Relaxed structures: F-43m CdTe(111)B on Pnma Ca2Ge(001)

4 cells of CdTe(111)B on 2 of Ca2Ge(001), with [1-10] along [1-10]; the film is strained by +4.5% and −4.7% in the plane and +0.2% along its normal. The learned potential PET-MAD placed the film on the substrate, for up to three pairs of terminations. DFT then relaxed up to 6 Å on each side of the interface, with the rest of the substrate held and the rest of the film rigid, and the same atoms of each slab alone.

The interface (40 Ca, 24 Cd, 20 Ge and 24 Te atoms), relaxed in r2SCAN+rVV10:
108
Lattice="4.8228 7.6155 0 -4.8228 7.6155 0 0 0 56" pbc="T T F"
Ca -1.206 3.532 6.76
Ca -1.206 11.148 6.76
Ge 1.203 1.95 7.419
Ca -3.626 6.615 7.419
Ca 1.197 6.615 7.419
Ge 1.203 9.566 7.419
Ca -1.208 8.698 8.921
Ca 3.615 8.698 8.921
Ge -1.214 5.694 9.044
Ge -1.214 13.31 9.044
Ca 1.204 3.701 9.81
Ca 1.204 11.317 9.81
Ca -3.615 7.516 11.09
Ca 1.208 7.516 11.09
Ge -1.206 1.931 11.769
Ge -1.206 9.546 11.769
Ca -1.206 4.983 12.01
Ca -1.206 12.598 12.01
Ca 1.206 2.633 13.383
Ca 1.206 10.248 13.383
Ge 1.206 5.685 13.624
Ge 1.206 13.3 13.624
Ca -1.206 7.756 14.301
Ca 3.617 7.756 14.301
Ca -1.206 3.948 15.591
Ca -1.206 11.564 15.591
Ge -3.617 9.493 16.268
Ge 1.206 9.493 16.268
Ca -3.617 6.441 16.509
Ca 1.206 6.441 16.509
Ca -1.206 8.79 17.882
Ca 3.617 8.79 17.882
Ge -1.206 5.738 18.123
Ge 3.617 5.738 18.123
Ca 1.206 3.667 18.8
Ca 1.206 11.283 18.8
Ca -3.617 7.475 20.09
Ca 1.206 7.475 20.09
Ge -1.206 1.931 20.768
Ge -1.206 9.546 20.768
Ca -1.206 4.983 21.008
Ca -1.206 12.598 21.008
Ca 1.206 2.633 22.382
Ca 1.206 10.248 22.382
Ge 1.206 5.685 22.623
Ge 1.206 13.3 22.623
Ca -1.091 7.741 23.307
Ca 3.503 7.741 23.307
Ca -1.278 3.961 24.63
Ca -1.131 11.577 24.63
Ca -3.616 6.675 25.263
Ge 1.208 9.525 25.301
Ge 1.207 2.14 25.511
Ca 1.207 6.496 25.552
Ge -1.331 5.815 26.917
Ge -1.077 13.43 26.918
Ca -1.135 8.791 27.035
Ca 3.55 8.791 27.034
Ca 1.207 11.555 27.796
Ca 1.206 4.144 27.999
Cd -3.616 6.963 28.126
Te -1.171 2.481 30.076
Te -1.224 10.097 30.079
Te 1.215 6.352 30.23
Te -3.608 6.083 30.802
Cd -3.609 8.87 31.247
Cd -1.004 5.089 31.343
Cd 1.214 8.976 31.253
Cd -1.389 12.705 31.344
Te -3.605 9.017 34.076
Te 1.218 9.012 34.065
Te -1.177 5.17 34.16
Te -1.211 12.786 34.16
Cd 1.217 4.039 35.048
Cd -1.194 7.847 35.048
Cd 3.629 7.847 35.048
Cd 1.217 11.655 35.048
Te 1.217 3.938 37.872
Te -1.194 7.745 37.872
Te 3.629 7.745 37.872
Te 1.217 11.553 37.872
Cd -1.194 2.77 38.824
Cd -3.605 6.577 38.824
Cd 1.217 6.578 38.824
Cd -1.194 10.385 38.824
Te -1.194 2.668 41.647
Te -3.605 6.476 41.647
Te 1.217 6.476 41.647
Te -1.194 10.284 41.647
Cd -1.194 5.308 42.599
Cd -3.605 9.116 42.599
Cd 1.217 9.116 42.599
Cd -1.194 12.924 42.599
Te -1.194 5.207 45.423
Te -3.605 9.014 45.423
Te 1.217 9.014 45.423
Te -1.194 12.822 45.423
Cd 1.219 4.045 46.346
Cd -1.209 7.844 46.406
Cd 3.646 7.844 46.404
Cd 1.219 11.67 46.378
Cd -1.397 2.962 49.226
Te 1.223 4.19 49.186
Cd 1.216 7.046 49.23
Te -1.389 7.864 49.237
Te 3.822 7.867 49.234
Cd -0.978 10.572 49.227
Te 1.221 12.222 49.166

The strained slab of F-43m CdTe(111)B alone (24 Cd and 24 Te atoms), relaxed in r2SCAN+rVV10:
48
Lattice="4.8228 7.6155 0 -4.8228 7.6155 0 0 0 33.6" pbc="T T F"
Te -3.604 6.199 7.13
Te 1.227 6.449 7.372
Te -1.207 10.008 7.441
Te -1.211 2.363 7.468
Cd 1.193 3.739 7.796
Cd -1.007 12.798 8.437
Cd -1.411 5.149 8.452
Cd -3.605 8.511 8.565
Cd 1.177 8.952 8.707
Te -1.19 5.221 11.294
Te -3.597 9.008 11.341
Te -1.182 12.836 11.29
Te 1.224 9.024 11.457
Cd 1.226 4.067 12.278
Cd -1.186 7.875 12.278
Cd 3.637 7.875 12.278
Cd 1.226 11.682 12.278
Te 1.226 3.965 15.101
Te -1.186 7.773 15.101
Te 3.637 7.773 15.101
Te 1.226 11.581 15.101
Cd -1.186 2.798 16.053
Cd -3.597 6.605 16.053
Cd 1.226 6.605 16.053
Cd -1.186 10.413 16.053
Te -1.186 2.696 18.877
Te -3.597 6.504 18.877
Te 1.226 6.504 18.877
Te -1.186 10.312 18.877
Cd -1.186 5.336 19.829
Cd -3.597 9.144 19.829
Cd 1.226 9.144 19.829
Cd -1.186 12.951 19.829
Te -1.186 5.235 22.652
Te -3.597 9.042 22.652
Te 1.226 9.042 22.652
Te -1.186 12.85 22.652
Cd 1.227 4.072 23.576
Cd -1.2 7.872 23.635
Cd 3.655 7.872 23.634
Cd 1.227 11.698 23.607
Te 1.232 4.218 26.416
Te 1.229 12.249 26.396
Cd -1.389 2.99 26.455
Cd 1.224 7.074 26.46
Te -1.381 7.892 26.467
Te 3.831 7.894 26.464
Cd -0.969 10.6 26.457

The interface (40 Ca, 24 Cd, 20 Ge and 24 Te atoms), relaxed in r2SCAN+rVV10:
108
Lattice="4.8228 7.6155 0 -4.8228 7.6155 0 0 0 57.6" pbc="T T F"
Ca -1.206 3.532 6.535
Ca -1.206 11.148 6.535
Ge 1.203 1.95 7.194
Ca -3.626 6.615 7.194
Ca 1.197 6.615 7.194
Ge 1.203 9.566 7.194
Ca -1.208 8.698 8.696
Ca 3.615 8.698 8.696
Ge -1.214 5.694 8.819
Ge -1.214 13.31 8.819
Ca 1.204 3.701 9.585
Ca 1.204 11.317 9.585
Ca -3.615 7.516 10.865
Ca 1.208 7.516 10.865
Ge -1.206 1.931 11.544
Ge -1.206 9.546 11.544
Ca -1.206 4.983 11.785
Ca -1.206 12.598 11.785
Ca 1.206 2.633 13.158
Ca 1.206 10.248 13.158
Ge 1.206 5.685 13.399
Ge 1.206 13.3 13.399
Ca -1.206 7.756 14.076
Ca 3.617 7.756 14.076
Ca -1.206 3.948 15.366
Ca -1.206 11.564 15.366
Ge -3.617 9.493 16.043
Ge 1.206 9.493 16.043
Ca -3.617 6.441 16.284
Ca 1.206 6.441 16.284
Ca -1.206 8.79 17.657
Ca 3.617 8.79 17.657
Ge -1.206 5.738 17.898
Ge 3.617 5.738 17.898
Ca 1.206 3.667 18.575
Ca 1.206 11.283 18.575
Ca -3.617 7.475 19.865
Ca 1.206 7.475 19.865
Ge -1.206 1.931 20.543
Ge -1.206 9.546 20.543
Ca -1.206 4.983 20.784
Ca -1.206 12.598 20.784
Ca 1.206 2.633 22.157
Ca 1.206 10.248 22.157
Ge 1.206 5.685 22.398
Ge 1.206 13.3 22.398
Ca 3.592 7.736 23.055
Ca -1.201 7.754 23.087
Ca -1.167 3.829 24.316
Ca -1.225 11.473 24.373
Ge 1.149 9.478 25.036
Ge 1.168 1.868 25.055
Ca -3.666 6.513 25.242
Ca 1.169 6.468 25.287
Ge -1.317 5.579 26.668
Ca 3.529 8.64 26.695
Ge -1.236 13.217 26.706
Ca -1.274 8.617 26.805
Ca 1.168 3.751 27.512
Ca 1.103 11.341 27.48
Te 0.201 6.362 28.816
Cd -0.521 13.794 29.189
Te -1.423 2.469 29.394
Te -1.46 10.303 29.406
Cd -2.396 6.125 30.015
Cd 0.907 8.85 30.133
Cd -3.803 8.581 30.177
Te 3.322 5.555 32.223
Te -1.605 5.284 32.639
Te 0.916 1.673 32.874
Te 0.845 9.139 32.877
Cd 1.026 4.433 33.515
Cd -1.587 7.885 33.624
Cd 3.344 7.978 33.61
Cd 0.693 11.915 33.551
Te 0.859 4.364 36.398
Te -1.552 8.172 36.398
Te 3.271 8.172 36.398
Te 0.859 11.98 36.398
Cd -1.552 3.197 37.35
Cd -3.964 7.004 37.35
Cd 0.859 7.004 37.35
Cd -1.552 10.812 37.35
Te -1.552 3.095 40.174
Te -3.964 6.903 40.174
Te 0.859 6.903 40.174
Te -1.552 10.711 40.174
Cd 0.859 1.927 41.126
Cd -1.552 5.735 41.126
Cd 3.271 5.735 41.126
Cd 0.859 9.543 41.126
Te 0.859 1.826 43.949
Te -1.552 5.634 43.949
Te 3.271 5.634 43.949
Te 0.859 9.441 43.949
Cd 0.859 4.466 44.901
Cd -1.552 8.274 44.901
Cd 3.271 8.274 44.901
Cd 0.859 12.081 44.901
Te -1.34 8.233 47.596
Te 0.928 4.373 47.735
Te 3.492 8.428 47.741
Cd 1.119 7.101 47.872
Te 0.599 12.347 48.022
Cd -1.732 3.56 48.073
Cd -3.678 7.434 49.093
Cd -1.615 10.622 49.108
Te -3.068 9.279 51.063

The strained slab of F-43m CdTe(111)B alone (24 Cd and 24 Te atoms), relaxed in r2SCAN+rVV10:
48
Lattice="4.8228 7.6155 0 -4.8228 7.6155 0 0 0 35.84" pbc="T T F"
Te 0.872 6.661 6.69
Te -1.579 2.683 6.773
Te -1.504 10.298 6.773
Cd 0.869 2.088 7.941
Cd 0.87 9.185 7.939
Cd -0.967 5.079 7.983
Cd 2.71 5.079 7.984
Te 0.873 1.625 10.732
Te -1.549 5.462 10.71
Te 3.298 5.462 10.71
Te 0.873 9.254 10.754
Cd 0.875 4.292 11.672
Cd -1.522 8.11 11.664
Cd 3.269 8.109 11.664
Cd 0.875 11.886 11.662
Te 0.882 4.378 14.487
Te -1.529 8.186 14.487
Te 3.294 8.186 14.487
Te 0.882 11.993 14.487
Cd -1.529 3.21 15.438
Cd -3.94 7.018 15.438
Cd 0.882 7.018 15.438
Cd -1.529 10.826 15.438
Te -1.529 3.109 18.262
Te -3.941 6.916 18.262
Te 0.882 6.916 18.262
Te -1.529 10.724 18.262
Cd 0.882 1.941 19.214
Cd -1.529 5.749 19.214
Cd 3.294 5.749 19.214
Cd 0.882 9.556 19.214
Te 0.882 1.839 22.037
Te -1.529 5.647 22.037
Te 3.294 5.647 22.037
Te 0.882 9.455 22.037
Cd 0.882 4.479 22.989
Cd -1.529 8.287 22.989
Cd 3.294 8.287 22.989
Cd 0.882 12.095 22.989
Te -1.316 8.247 25.684
Te 0.951 4.387 25.823
Te 3.515 8.442 25.829
Cd 1.142 7.114 25.96
Te 0.622 12.361 26.11
Cd -1.709 3.574 26.161
Cd -3.655 7.448 27.18
Cd -1.591 10.636 27.196
Te -3.045 9.293 29.151
